Relaxed structures from a DFT study of a proton bound to O at the head-to-tail 90° domain wall on (101) in tetragonal PbTiO3

They can include metastable forms and reference structures, such as a clean host or a free molecule. Learned potentials proposed many of the starting structures, and made any amorphous part.

The defect with the wall at one place (HO156Pb52Ti52, charge +1), relaxed in r2SCAN+rVV10:
261
Lattice="5.7218 7.7498 0 -5.7218 7.7498 0 3.587 -0.0001 37.0891" pbc="T T T"
O -4.171 5.811 0.409
O 1.55 5.811 0.409
O -4.171 9.685 0.409
O 1.55 9.685 0.409
O -1.301 1.935 0.468
O -1.301 5.811 0.468
O -1.301 9.686 0.468
O -1.302 13.562 0.468
O 0.146 3.873 1.834
O 0.146 7.748 1.835
O 5.869 7.748 1.835
O 0.146 11.623 1.835
Ti -0.039 1.936 2.1
Ti -0.039 5.811 2.1
Ti -0.04 9.686 2.1
Ti -0.04 13.561 2.1
Pb 2.726 3.873 2.231
Pb -2.996 7.748 2.231
Pb 2.725 7.749 2.232
Pb 2.726 11.624 2.231
O 1.496 1.936 3.274
O -1.365 5.811 3.286
O 1.496 5.811 3.274
O 4.357 5.811 3.287
O -1.365 9.686 3.287
O 1.496 9.686 3.274
O 4.357 9.686 3.287
O 1.496 13.561 3.274
O 2.812 3.874 4.692
O -2.91 7.749 4.692
O 2.811 7.749 4.692
O 2.812 11.624 4.692
Ti -3.159 5.811 4.962
Ti 2.563 5.811 4.962
Ti -3.159 9.686 4.962
Ti 2.563 9.686 4.962
Pb -0.415 3.874 5.072
Pb -0.415 7.749 5.072
Pb 5.307 7.749 5.072
Pb -0.415 11.624 5.072
O 1.253 1.936 6.14
O -1.6 5.811 6.133
O 1.253 5.811 6.14
O 4.122 5.811 6.133
O -1.601 9.686 6.133
O 1.253 9.686 6.14
O 4.121 9.686 6.133
O 1.253 13.561 6.14
O -0.296 3.874 7.559
O -0.296 7.749 7.559
O 5.426 7.749 7.559
O -0.296 11.623 7.559
Ti -0.554 1.936 7.818
Ti -0.554 5.811 7.818
Ti -0.554 9.686 7.818
Ti -0.554 13.561 7.818
Pb 2.187 3.874 7.931
Pb -3.535 7.749 7.931
Pb 2.187 7.749 7.931
Pb 2.186 11.624 7.931
O 1.015 1.936 8.991
O -1.862 5.811 9.001
O 1.015 5.811 8.992
O 3.86 5.811 9
O -1.862 9.686 9.001
O 1.015 9.686 8.992
O 3.86 9.686 9
O 1.015 13.561 8.991
O 2.318 3.874 10.418
O -3.404 7.749 10.418
O 2.318 7.749 10.418
O 2.318 11.624 10.418
Ti 2.071 1.936 10.672
Ti 2.071 5.811 10.672
Ti 2.071 9.686 10.672
Ti 2.071 13.561 10.672
Pb -0.916 3.874 10.776
Pb -0.916 7.749 10.776
Pb 4.805 7.749 10.775
Pb -0.916 11.623 10.776
O -2.086 5.811 11.845
O 3.636 5.811 11.844
O -2.086 9.686 11.845
O 3.636 9.687 11.844
O 0.758 1.936 11.861
O 0.759 5.812 11.862
O 0.759 9.686 11.862
O 0.758 13.561 11.861
O -0.764 3.874 13.254
O -0.766 7.749 13.255
O 4.956 7.749 13.254
O -0.764 11.624 13.254
Ti -0.948 5.811 13.52
Ti 4.774 5.811 13.519
Ti -0.948 9.686 13.52
Ti 4.774 9.686 13.519
Pb 1.795 3.873 13.594
Pb -3.927 7.749 13.594
Pb 1.795 7.749 13.594
Pb 1.795 11.625 13.594
O 0.564 1.936 14.665
O -2.307 5.81 14.723
O 0.564 5.812 14.666
O 3.414 5.81 14.721
O -2.307 9.688 14.723
O 0.564 9.685 14.666
O 3.414 9.688 14.721
O 0.564 13.562 14.665
O 1.952 3.874 16.089
O -3.765 7.749 16.086
O 1.955 7.749 16.085
O 1.952 11.623 16.089
Ti 2.148 1.936 16.329
Ti 2.147 5.811 16.326
Ti 2.147 9.687 16.326
Ti 2.148 13.562 16.329
Pb -0.61 3.872 16.436
Pb -0.61 7.749 16.439
Pb 5.113 7.749 16.435
Pb -0.61 11.626 16.436
O 0.597 1.934 17.51
O -2.261 5.81 17.537
O 0.597 5.817 17.513
O 3.461 5.81 17.532
O -2.261 9.688 17.537
O 0.597 9.68 17.513
O 3.461 9.687 17.532
O 0.597 13.564 17.51
O -0.735 3.874 18.922
O -0.748 7.748 18.942
O 4.982 7.749 18.929
O -0.735 11.623 18.922
Ti -0.494 5.807 19.165
Ti 5.23 5.811 19.166
Ti -0.495 9.69 19.165
Ti 5.23 9.686 19.166
Pb 2.495 3.869 19.283
Pb -3.233 7.748 19.287
Pb 2.502 7.749 19.266
Pb 2.495 11.628 19.283
O 0.805 1.946 20.366
O -2.055 5.796 20.364
O 0.796 5.824 20.377
O 3.668 5.801 20.362
O -2.055 9.701 20.364
O 0.796 9.674 20.377
O 3.667 9.696 20.362
O 0.805 13.551 20.366
O 2.338 3.879 21.805
O -3.353 7.748 21.77
O 2.343 7.748 21.75
O 2.338 11.617 21.804
Ti 2.633 1.931 22.047
Ti 2.615 5.814 22.032
Pb -0.108 7.748 22.019
Ti 2.614 9.682 22.032
Ti 2.633 13.565 22.046
Pb -0.118 3.833 22.087
Pb 5.595 7.748 22.113
Pb -0.118 11.663 22.087
O 1.042 1.912 23.199
O -1.792 5.831 23.235
O 3.912 5.828 23.219
O 1.022 5.866 23.213
O 1.022 9.631 23.213
O -1.792 9.665 23.235
O 3.912 9.669 23.219
O 1.043 13.585 23.199
O -0.252 3.833 24.601
O 5.455 7.748 24.625
O -0.252 11.664 24.6
O -0.242 7.748 24.808
Ti 0 5.67 24.858
Ti 5.694 5.844 24.884
Ti 5.694 9.653 24.884
Ti 0 9.827 24.857
Pb 2.939 3.868 25.033
Pb -2.917 7.749 24.995
Pb 2.919 7.748 25.032
Pb 2.939 11.628 25.033
H -0.478 7.749 25.751
O 1.306 1.912 26.044
O 1.305 5.734 26.044
O 1.304 9.762 26.044
O 1.306 13.584 26.044
O -1.555 5.803 26.053
O 4.151 5.808 26.062
O -1.555 9.693 26.053
O 4.151 9.688 26.062
O 2.872 3.866 27.497
O -2.85 7.748 27.465
O 2.86 7.748 27.488
O 2.872 11.63 27.497
Ti 3.145 1.927 27.758
Ti 3.132 5.803 27.766
Ti 3.132 9.694 27.766
Ti 3.145 13.569 27.758
Pb 0.388 3.869 27.904
Pb 6.1 7.748 27.912
Pb 0.388 11.628 27.903
Pb 0.422 7.748 28.021
O 1.572 1.926 28.931
O -1.274 5.821 28.938
O 1.571 5.81 28.942
O 4.441 5.81 28.936
O -1.274 9.675 28.938
O 1.571 9.686 28.941
O 4.441 9.686 28.936
O 1.572 13.57 28.931
O 0.283 3.872 30.365
O 0.293 7.748 30.368
O 5.995 7.748 30.366
O 0.283 11.624 30.365
Ti 6.256 5.814 30.638
Ti 6.256 9.682 30.638
Ti 0.529 5.792 30.661
Ti 0.529 9.704 30.661
Pb 3.504 3.875 30.767
Pb -2.223 7.748 30.773
Pb 3.51 7.748 30.772
Pb 3.504 11.621 30.767
O 1.848 1.931 31.807
O -1.027 5.812 31.807
O 1.849 5.799 31.82
O 4.69 5.809 31.801
O -1.027 9.684 31.807
O 1.849 9.697 31.82
O 4.69 9.687 31.801
O 1.848 13.565 31.806
O 3.393 3.87 33.23
O -2.33 7.748 33.229
O 3.39 7.748 33.229
O 3.393 11.626 33.23
Ti 3.627 1.935 33.513
Ti 3.627 5.809 33.506
Ti 3.627 9.687 33.506
Ti 3.627 13.561 33.513
Pb 0.888 3.87 33.631
Pb 0.891 7.748 33.632
Pb 6.608 7.748 33.627
Pb 0.888 11.627 33.631
O 2.072 1.934 34.669
O -0.773 5.811 34.684
O 2.072 5.809 34.669
O 4.948 5.811 34.68
O -0.773 9.685 34.684
O 2.072 9.687 34.669
O 4.948 9.685 34.68
O 2.072 13.562 34.669
O 0.751 3.872 36.08
O 0.752 7.748 36.079
O 6.471 7.748 36.079
O 0.75 11.624 36.08
Ti 0.925 5.81 36.369
Ti 6.646 5.812 36.37
Ti 0.925 9.686 36.369
Ti 6.646 9.685 36.37
Pb 3.899 3.874 36.459
Pb -1.822 7.748 36.459
Pb 3.898 7.748 36.456
Pb 3.899 11.622 36.459

The defect with the wall at one place (HO156Pb52Ti52, charge +1), relaxed in r2SCAN+rVV10:
261
Lattice="5.7218 7.7498 0 -5.7218 7.7498 0 2.1353 -0.0001 37.0891" pbc="T T T"
O 1.104 1.936 0.397
O 1.104 5.812 0.398
O 1.104 9.686 0.398
O 1.104 13.562 0.397
O -1.746 5.81 0.453
O 3.975 5.81 0.455
O -1.746 9.688 0.453
O 3.975 9.688 0.455
O -0.283 3.874 1.821
O -0.285 7.749 1.818
O 5.435 7.749 1.819
O -0.282 11.624 1.821
Ti -0.481 1.936 2.061
Ti -0.48 5.811 2.059
Ti -0.48 9.687 2.059
Ti -0.481 13.561 2.061
Pb 2.275 3.871 2.168
Pb -3.449 7.749 2.167
Pb 2.274 7.749 2.171
Pb 2.275 11.626 2.168
O 1.072 1.934 3.243
O 1.072 5.817 3.246
O 1.072 9.68 3.246
O 1.072 13.564 3.243
O -1.792 5.81 3.265
O 3.931 5.81 3.27
O -1.792 9.688 3.265
O 3.931 9.688 3.27
O 2.407 3.875 4.655
O -3.31 7.749 4.662
O 2.42 7.749 4.675
O 2.406 11.623 4.655
Ti -3.559 5.811 4.899
Ti 2.166 5.808 4.897
Ti -3.559 9.686 4.899
Ti 2.166 9.69 4.897
Pb -0.826 3.869 5.016
Pb -0.832 7.749 4.999
Pb 4.903 7.749 5.02
Pb -0.826 11.628 5.015
O 0.867 1.947 6.099
O -1.996 5.801 6.095
O 0.876 5.824 6.11
O 3.727 5.796 6.097
O -1.996 9.697 6.095
O 0.876 9.674 6.11
O 3.727 9.702 6.097
O 0.867 13.552 6.099
O -0.664 3.88 7.538
O -0.669 7.748 7.483
O 5.027 7.749 7.503
O -0.664 11.618 7.538
Ti -0.959 1.932 7.78
Pb 1.791 3.834 7.82
Ti -0.941 5.815 7.766
Pb -3.923 7.749 7.845
Pb 1.782 7.748 7.752
Ti -0.941 9.682 7.765
Pb 1.792 11.663 7.82
Ti -0.958 13.565 7.779
O 0.631 1.912 8.933
O 0.652 5.867 8.947
O 0.652 9.63 8.947
O 0.631 13.586 8.932
O -2.237 5.829 8.953
O 3.468 5.832 8.968
O -2.237 9.669 8.953
O 3.467 9.666 8.968
O 1.925 3.833 10.335
O 1.924 11.664 10.334
O -3.781 7.748 10.359
O 1.916 7.748 10.543
Ti 1.699 1.903 10.617
Ti 1.671 5.67 10.592
Ti 1.672 9.827 10.592
Ti 1.701 13.594 10.617
Pb 4.591 7.744 10.727
Pb -1.267 3.866 10.767
Pb -1.248 7.748 10.765
Pb -1.268 11.627 10.766
H 2.157 7.748 11.485
O 0.366 1.912 11.778
O 0.368 5.733 11.779
O -2.479 5.807 11.796
O 3.228 5.804 11.786
O -2.479 9.689 11.796
O 3.226 9.694 11.787
O 0.367 9.763 11.778
O 0.367 13.585 11.777
O -1.201 3.866 13.232
O -1.191 7.748 13.223
O 4.519 7.748 13.199
O -1.202 11.63 13.231
Ti -1.463 5.802 13.5
Ti 4.246 5.819 13.492
Ti -1.463 9.693 13.5
Ti 4.246 9.676 13.492
Pb 1.281 3.868 13.638
Pb -4.431 7.748 13.647
Pb 1.281 11.627 13.638
Pb 1.247 7.748 13.755
O 0.097 1.925 14.666
O -2.772 5.809 14.671
O 0.098 5.81 14.676
O 2.943 5.821 14.672
O -2.772 9.686 14.671
O 0.099 9.686 14.675
O 2.943 9.675 14.672
O 0.097 13.57 14.665
O 1.383 3.872 16.1
O -4.328 7.748 16.102
O 1.374 7.748 16.103
O 1.383 11.624 16.1
Ti 1.132 1.932 16.373
Ti 1.137 5.792 16.395
Ti 1.137 9.703 16.395
Ti 1.132 13.563 16.373
Pb -1.837 3.875 16.502
Pb -1.844 7.748 16.506
Pb 3.889 7.748 16.507
Pb -1.837 11.621 16.502
O -0.183 1.931 17.541
O -3.024 5.808 17.536
O 2.693 5.812 17.542
O -3.024 9.688 17.536
O 2.693 9.684 17.542
O -0.183 13.564 17.541
O -0.184 5.799 17.554
O -0.183 9.697 17.553
O -1.728 3.87 18.965
O -1.726 7.748 18.963
O 3.995 7.748 18.964
O -1.728 11.626 18.965
Ti -1.962 5.809 19.24
Ti 3.76 5.811 19.247
Ti -1.962 9.687 19.24
Ti 3.76 9.685 19.247
Pb 0.777 3.87 19.365
Pb 0.775 7.748 19.366
Pb 6.501 7.748 19.361
Pb 0.777 11.627 19.365
O 2.438 1.936 20.415
O -0.407 5.81 20.403
O 2.437 5.811 20.418
O 5.315 5.812 20.403
O -0.407 9.687 20.403
O 2.437 9.685 20.418
O 5.315 9.684 20.403
O 2.438 13.561 20.414
O 0.915 3.872 21.814
O 0.914 7.748 21.813
O 6.638 7.748 21.813
O 0.915 11.624 21.814
Ti 0.743 1.935 22.103
Ti 0.742 5.81 22.101
Ti 0.742 9.686 22.101
Ti 0.743 13.562 22.103
Pb 3.49 3.872 22.192
Pb -2.23 7.748 22.19
Pb 3.49 7.748 22.193
Pb 3.49 11.624 22.192
O 2.252 1.936 23.231
O 2.251 5.811 23.232
O 2.251 9.686 23.232
O 2.252 13.561 23.231
O -0.62 5.811 23.29
O 5.102 5.812 23.29
O -0.62 9.686 23.29
O 5.102 9.685 23.29
O 3.655 3.874 24.656
O -2.066 7.748 24.657
O 3.654 7.748 24.657
O 3.655 11.623 24.657
Ti -1.881 5.811 24.922
Ti 3.84 5.811 24.922
Ti -1.881 9.686 24.922
Ti 3.84 9.686 24.922
Pb 1.074 3.874 25.053
Pb 1.074 7.749 25.052
Pb 6.796 7.748 25.053
Pb 1.074 11.623 25.053
O 2.305 1.936 26.096
O -0.555 5.811 26.108
O 2.305 5.811 26.096
O 5.166 5.811 26.108
O -0.555 9.686 26.108
O 2.305 9.686 26.096
O 5.166 9.686 26.108
O 2.305 13.561 26.096
O 0.989 3.874 27.513
O 0.989 7.749 27.513
O 6.711 7.749 27.513
O 0.989 11.624 27.513
Ti 1.238 1.936 27.783
Ti 1.238 5.811 27.783
Ti 1.238 9.686 27.783
Ti 1.238 13.561 27.783
Pb 4.215 3.874 27.893
Pb -1.507 7.749 27.893
Pb 4.215 7.749 27.893
Pb 4.215 11.624 27.893
O 2.548 1.936 28.961
O -0.321 5.811 28.954
O 2.548 5.811 28.962
O 5.401 5.811 28.955
O -0.321 9.686 28.955
O 2.548 9.686 28.961
O 5.401 9.686 28.955
O 2.548 13.561 28.962
O 4.096 3.874 30.38
O -1.626 7.749 30.38
O 4.096 7.749 30.38
O 4.096 11.624 30.38
Ti -1.367 5.811 30.639
Ti 4.355 5.811 30.639
Ti -1.367 9.686 30.639
Ti 4.355 9.686 30.639
Pb 1.614 3.874 30.752
Pb 1.614 7.749 30.752
Pb 7.336 7.749 30.752
Pb 1.614 11.623 30.752
O 2.785 1.936 31.812
O -0.06 5.811 31.822
O 2.785 5.811 31.812
O 5.662 5.811 31.822
O -0.06 9.686 31.822
O 2.785 9.686 31.812
O 5.662 9.686 31.822
O 2.785 13.561 31.812
O 1.483 3.874 33.239
O 1.482 7.749 33.239
O 7.204 7.749 33.239
O 1.483 11.624 33.239
Ti 1.73 1.936 33.493
Ti 1.73 5.811 33.493
Ti 1.73 9.686 33.493
Ti 1.729 13.561 33.493
Pb 4.717 3.874 33.596
Pb -1.004 7.749 33.596
Pb 4.718 7.749 33.597
Pb 4.718 11.623 33.596
O 3.042 1.936 34.683
O 0.165 5.811 34.665
O 3.042 5.812 34.683
O 5.887 5.811 34.665
O 0.165 9.687 34.664
O 3.042 9.686 34.683
O 5.887 9.687 34.665
O 3.042 13.561 34.683
O 4.567 3.874 36.076
O -1.153 7.749 36.076
O 4.569 7.749 36.077
O 4.567 11.624 36.076
Ti -0.971 5.811 36.341
Ti 4.75 5.811 36.342
Ti -0.971 9.686 36.341
Ti 4.75 9.686 36.342
Pb 2.008 3.872 36.414
Pb 2.007 7.748 36.414
Pb 7.729 7.748 36.415
Pb 2.008 11.624 36.414

The defect with the wall at one place (HO156Pb52Ti52, charge +1), relaxed in r2SCAN+rVV10:
261
Lattice="5.7218 7.7498 0 -5.7218 7.7498 0 3.587 -0.0001 37.0891" pbc="T T T"
O -4.203 5.811 0.416
O 1.519 5.811 0.416
O -4.203 9.686 0.416
O 1.519 9.686 0.416
O -1.334 1.936 0.474
O -1.334 5.811 0.474
O -1.334 9.686 0.474
O -1.334 13.561 0.474
O 0.116 3.873 1.84
O 0.116 7.748 1.84
O 5.838 7.748 1.84
O 0.116 11.623 1.84
Ti -0.072 1.936 2.095
Ti -0.072 5.811 2.095
Ti -0.072 9.686 2.095
Ti -0.072 13.561 2.095
Pb 2.693 3.874 2.221
Pb -3.029 7.749 2.221
Pb 2.693 7.749 2.222
Pb 2.693 11.624 2.221
O 1.465 1.936 3.276
O -1.394 5.811 3.289
O 1.465 5.811 3.276
O 4.327 5.811 3.289
O -1.394 9.686 3.289
O 1.465 9.686 3.276
O 4.327 9.686 3.289
O 1.465 13.561 3.276
O 2.783 3.873 4.693
O -2.939 7.749 4.693
O 2.783 7.749 4.693
O 2.783 11.624 4.693
Ti -3.193 5.811 4.955
Ti 2.529 5.811 4.955
Ti -3.193 9.686 4.955
Ti 2.529 9.686 4.954
Pb -0.45 3.873 5.057
Pb -0.45 7.749 5.055
Pb 5.272 7.749 5.058
Pb -0.45 11.624 5.057
O 1.224 1.936 6.141
O -1.63 5.811 6.13
O 1.223 5.811 6.139
O 4.091 5.811 6.131
O -1.63 9.686 6.13
O 1.223 9.686 6.139
O 4.091 9.686 6.131
O 1.224 13.561 6.141
O -0.325 3.873 7.558
O -0.324 7.749 7.556
O 5.397 7.748 7.559
O -0.325 11.624 7.558
Ti -0.588 1.936 7.808
Ti -0.588 5.812 7.804
Ti -0.588 9.685 7.804
Ti -0.588 13.561 7.808
Pb 2.149 3.871 7.916
Pb -3.573 7.749 7.921
Pb 2.151 7.748 7.914
Pb 2.149 11.626 7.916
O 0.982 1.936 8.991
O -1.891 5.811 8.995
O 0.983 5.811 8.986
O 3.83 5.812 8.996
O -1.891 9.686 8.995
O 0.983 9.686 8.986
O 3.83 9.685 8.996
O 0.982 13.561 8.991
O 2.285 3.872 10.415
O -3.441 7.749 10.419
O 2.29 7.748 10.412
O 2.286 11.625 10.414
Ti 2.03 1.937 10.669
Pb -0.954 3.89 10.747
Ti 2.034 5.81 10.659
Ti 2.034 9.687 10.659
Pb -0.955 11.608 10.748
Ti 2.03 13.56 10.668
Pb -0.954 7.749 10.756
Pb 4.764 7.748 10.75
O -2.12 5.81 11.832
O 3.606 5.811 11.832
O -2.12 9.687 11.833
O 3.606 9.685 11.831
O 0.72 1.936 11.868
O 0.726 5.811 11.854
O 0.726 9.685 11.853
O 0.721 13.56 11.867
O -0.797 3.876 13.248
O -0.801 7.749 13.244
O -0.797 11.621 13.248
O 4.924 7.748 13.27
Ti -0.972 5.816 13.509
Ti 4.76 5.795 13.476
Ti -0.972 9.682 13.509
Ti 4.759 9.704 13.475
Pb 1.792 3.878 13.6
Pb -3.909 7.749 13.578
Pb 1.775 7.749 13.585
Pb 1.792 11.622 13.6
O 0.52 1.924 14.671
O -2.339 5.814 14.702
O 0.531 5.812 14.66
O 3.404 5.82 14.706
O -2.339 9.683 14.702
O 0.531 9.684 14.66
O 3.405 9.675 14.706
O 0.521 13.57 14.671
O 1.94 3.877 16.075
O -3.803 7.748 16.068
O 1.962 7.748 16.07
O 1.941 11.62 16.075
Pb 4.999 7.757 16.151
Ti 2.117 1.922 16.347
Ti 2.156 5.806 16.339
Ti 2.155 9.692 16.339
Ti 2.116 13.576 16.347
Pb -0.611 3.895 16.407
Pb -0.609 7.749 16.42
Pb -0.611 11.607 16.407
O 0.59 1.943 17.518
O -2.269 5.826 17.523
O 0.604 5.821 17.512
O 3.478 5.822 17.521
O -2.269 9.671 17.524
O 0.604 9.676 17.512
O 3.478 9.673 17.52
O 0.592 13.551 17.52
H 6.015 7.747 18.413
O -0.718 3.91 18.929
O -0.703 7.748 18.928
O 5.183 7.748 18.913
O -0.719 11.586 18.93
Ti 5.24 5.684 19.204
Ti -0.447 5.83 19.191
Ti -0.447 9.667 19.191
Ti 5.24 9.812 19.203
Pb 2.478 3.831 19.315
Pb 2.435 7.748 19.325
Pb 2.478 11.666 19.315
Pb -3.11 7.749 19.356
O 3.725 5.873 20.345
O 3.725 9.623 20.345
O 0.85 2.018 20.36
O -2.01 5.827 20.368
O 0.874 5.828 20.355
O -2.01 9.67 20.368
O 0.874 9.668 20.355
O 0.85 13.478 20.362
O 2.439 3.887 21.771
O -3.326 7.748 21.795
O 2.384 7.748 21.784
O 2.439 11.61 21.771
Ti 2.652 1.943 22.073
Ti 2.655 5.816 22.062
Ti 2.655 9.681 22.062
Ti 2.652 13.554 22.073
Pb -0.1 3.88 22.214
Pb -0.099 7.748 22.218
Pb 5.627 7.748 22.182
Pb -0.1 11.616 22.214
O 1.096 1.955 23.224
O -1.756 5.811 23.241
O 1.101 5.807 23.232
O 3.976 5.821 23.224
O -1.756 9.685 23.241
O 1.102 9.69 23.232
O 3.976 9.675 23.223
O 1.096 13.541 23.224
O 5.529 7.748 24.636
O -0.209 3.874 24.658
O -0.199 7.748 24.655
O -0.209 11.623 24.658
Ti 0.041 5.81 24.939
Ti 5.761 5.813 24.931
Ti 0.041 9.687 24.939
Ti 5.761 9.683 24.931
Pb 3.011 3.873 25.066
Pb -2.712 7.748 25.065
Pb 3.012 7.748 25.059
Pb 3.011 11.624 25.065
O 1.356 1.935 26.098
O -1.518 5.813 26.098
O 1.357 5.81 26.105
O 4.204 5.819 26.092
O -1.518 9.683 26.098
O 1.357 9.687 26.105
O 4.204 9.678 26.092
O 1.356 13.562 26.098
O 2.901 3.874 27.516
O -2.824 7.748 27.522
O 2.896 7.748 27.52
O 2.901 11.623 27.516
Ti 3.144 1.936 27.797
Ti 3.142 5.812 27.795
Ti 3.142 9.685 27.795
Ti 3.144 13.561 27.797
Pb 0.394 3.872 27.924
Pb 0.395 7.748 27.924
Pb 6.116 7.748 27.924
Pb 0.394 11.624 27.924
O 1.582 1.938 28.959
O -1.265 5.81 28.969
O 1.583 5.809 28.96
O 4.456 5.812 28.966
O -1.265 9.686 28.969
O 1.583 9.687 28.96
O 4.456 9.685 28.966
O 1.582 13.559 28.959
O 0.274 3.873 30.383
O 0.276 7.748 30.383
O 5.998 7.748 30.381
O 0.274 11.623 30.384
Ti 0.52 5.81 30.657
Ti 6.242 5.811 30.657
Ti 0.52 9.686 30.657
Ti 6.242 9.686 30.657
Pb 3.497 3.874 30.778
Pb -2.224 7.748 30.779
Pb 3.497 7.748 30.778
Pb 3.497 11.623 30.778
O 1.834 1.936 31.83
O -1.043 5.811 31.823
O 1.834 5.81 31.83
O 4.679 5.812 31.822
O -1.043 9.685 31.823
O 1.834 9.686 31.83
O 4.679 9.685 31.822
O 1.834 13.561 31.83
O 3.369 3.873 33.245
O -2.353 7.748 33.245
O 3.368 7.748 33.245
O 3.369 11.623 33.245
Ti 3.605 1.936 33.515
Ti 3.605 5.811 33.514
Ti 3.605 9.686 33.514
Ti 3.605 13.56 33.515
Pb 0.869 3.873 33.627
Pb 0.869 7.748 33.627
Pb 6.591 7.748 33.627
Pb 0.869 11.623 33.627
O 2.045 1.936 34.679
O -0.801 5.811 34.696
O 2.045 5.811 34.679
O 4.921 5.811 34.696
O -0.801 9.686 34.696
O 2.045 9.686 34.679
O 4.921 9.685 34.696
O 2.045 13.56 34.679
O 0.718 3.873 36.088
O 0.718 7.748 36.088
O 6.44 7.748 36.088
O 0.718 11.623 36.088
Ti 0.896 5.811 36.368
Ti 6.618 5.811 36.368
Ti 0.896 9.686 36.368
Ti 6.618 9.686 36.368
Pb 3.876 3.873 36.452
Pb -1.846 7.748 36.452
Pb 3.876 7.748 36.452
Pb 3.876 11.623 36.452
